Relaxed structures: Im-3m W(110) on I222 Ag2BaSnS4(010)

8 cells of W(110) on 1 of Ag2BaSnS4(010), with [3-31] along [100]; the film is strained by +1.3% and −3.2% in the plane and +0.8% along its normal. The learned potential PET-MAD placed the film on the substrate, for up to three pairs of terminations. DFT then relaxed up to 6 Å on each side of the interface, with the rest of the substrate held and the rest of the film rigid, and the same atoms of each slab alone.

The interface (Ag14Ba7S28Sn7W48), relaxed in r2SCAN+rVV10:
104
Lattice="6.8451 0 0 0 8.0893 0 0 0 50.4" pbc="T T F"
S 4.74 2.489 6.641
S 2.104 5.597 6.639
Sn 3.424 4.047 7.894
Ag 6.712 2.587 8.048
Ag 0.138 5.498 8.052
Ba 3.425 8.087 8.172
S 1.956 2.684 9.303
S 4.891 5.408 9.302
S 5.436 1.387 10.3
S 1.408 6.705 10.3
Ba 0 4.046 11.623
Ag 3.451 6.562 11.648
Sn 6.844 0.002 11.669
Ag 3.396 1.523 11.65
S 1.39 1.379 13.056
S 5.455 6.71 13.056
S 4.813 2.666 13.849
S 2.032 5.423 13.849
Ba 3.423 0 15.24
Ag 0 2.521 15.24
Sn 3.423 4.045 15.24
Ag 0 5.568 15.24
S 2.032 2.666 16.632
S 4.813 5.423 16.632
S 5.455 1.379 17.424
S 1.39 6.71 17.424
Sn 0 0 18.816
Ag 3.423 1.523 18.816
Ba 0 4.045 18.816
Ag 3.423 6.566 18.816
S 1.39 1.379 20.207
S 5.455 6.71 20.207
S 4.813 2.666 20.999
S 2.032 5.423 20.999
Ba 3.423 0 22.391
Ag 0 2.521 22.391
Sn 3.423 4.045 22.391
Ag 0 5.568 22.391
S 2.032 2.666 23.782
S 4.813 5.423 23.782
S 5.455 1.379 24.574
S 1.39 6.71 24.574
Ag 3.379 1.614 25.916
Ag 3.437 6.571 25.915
Sn 0.009 0.005 25.957
Ba 6.838 4.035 26.04
S 5.492 6.617 27.256
S 1.346 1.41 27.352
S 4.525 3.027 28.175
S 1.856 5.623 28.35
Ba 3.693 0.097 29.119
Sn 3.104 4.196 29.885
Ag 5.74 2.553 30.267
Ag 0.923 6.752 30.351
S 1.624 1.741 30.821
S 5.185 5.882 30.806
W 2.718 3.263 32.505
W 1.873 0.182 32.639
W 5.294 4.211 32.623
W 3.549 6.285 32.647
W 6.116 7.287 32.648
W 4.489 1.212 32.682
W 0.132 2.229 32.665
W 1.049 5.237 32.693
W 6.576 0.695 34.877
W 2.284 1.701 34.878
W 4.833 2.706 34.855
W 0.583 3.722 34.853
W 3.155 4.734 34.86
W 5.703 5.75 34.862
W 1.421 6.745 34.876
W 3.984 7.763 34.857
W 1.85 0.18 37.123
W 4.42 1.198 37.119
W 0.133 2.204 37.108
W 2.707 3.218 37.111
W 5.28 4.23 37.115
W 0.996 5.24 37.117
W 3.563 6.25 37.106
W 6.125 7.261 37.114
W 6.556 0.688 39.368
W 2.278 1.699 39.368
W 4.845 2.71 39.368
W 0.567 3.721 39.368
W 3.134 4.733 39.368
W 5.7 5.744 39.368
W 1.422 6.755 39.368
W 3.989 7.766 39.368
W 1.849 0.182 41.611
W 4.416 1.194 41.611
W 0.138 2.205 41.611
W 2.705 3.216 41.611
W 5.272 4.227 41.611
W 0.994 5.238 41.611
W 3.561 6.249 41.611
W 6.128 7.26 41.611
W 6.553 0.689 43.779
W 2.275 1.7 43.779
W 4.842 2.711 43.779
W 0.564 3.723 43.779
W 3.131 4.734 43.779
W 5.697 5.745 43.779
W 1.419 6.756 43.779
W 3.986 7.767 43.779

The strained slab of Im-3m W(110) alone (W48), relaxed in r2SCAN+rVV10:
48
Lattice="6.8451 0 0 0 8.0893 0 0 0 25.6" pbc="T T F"
W 1.85 0.181 7.232
W 4.418 1.192 7.231
W 0.139 2.203 7.231
W 2.706 3.214 7.232
W 5.273 4.225 7.232
W 0.995 5.237 7.232
W 3.562 6.248 7.232
W 6.129 7.259 7.231
W 6.557 0.687 9.417
W 2.278 1.698 9.417
W 4.845 2.709 9.417
W 0.567 3.72 9.417
W 3.134 4.731 9.417
W 5.701 5.742 9.417
W 1.423 6.754 9.417
W 3.99 7.765 9.417
W 1.851 0.181 11.676
W 4.418 1.192 11.676
W 0.14 2.204 11.676
W 2.707 3.215 11.676
W 5.274 4.226 11.677
W 0.995 5.237 11.676
W 3.562 6.248 11.676
W 6.129 7.259 11.676
W 6.557 0.687 13.928
W 2.279 1.698 13.928
W 4.846 2.709 13.928
W 0.568 3.72 13.928
W 3.135 4.731 13.928
W 5.702 5.743 13.928
W 1.423 6.754 13.928
W 3.99 7.765 13.928
W 1.85 0.181 16.171
W 4.417 1.192 16.171
W 0.139 2.204 16.171
W 2.706 3.215 16.171
W 5.273 4.226 16.171
W 0.995 5.237 16.171
W 3.562 6.248 16.171
W 6.129 7.259 16.171
W 6.554 0.688 18.338
W 2.276 1.699 18.338
W 4.843 2.71 18.338
W 0.565 3.721 18.338
W 3.132 4.733 18.338
W 5.699 5.744 18.338
W 1.42 6.755 18.338
W 3.987 7.766 18.338
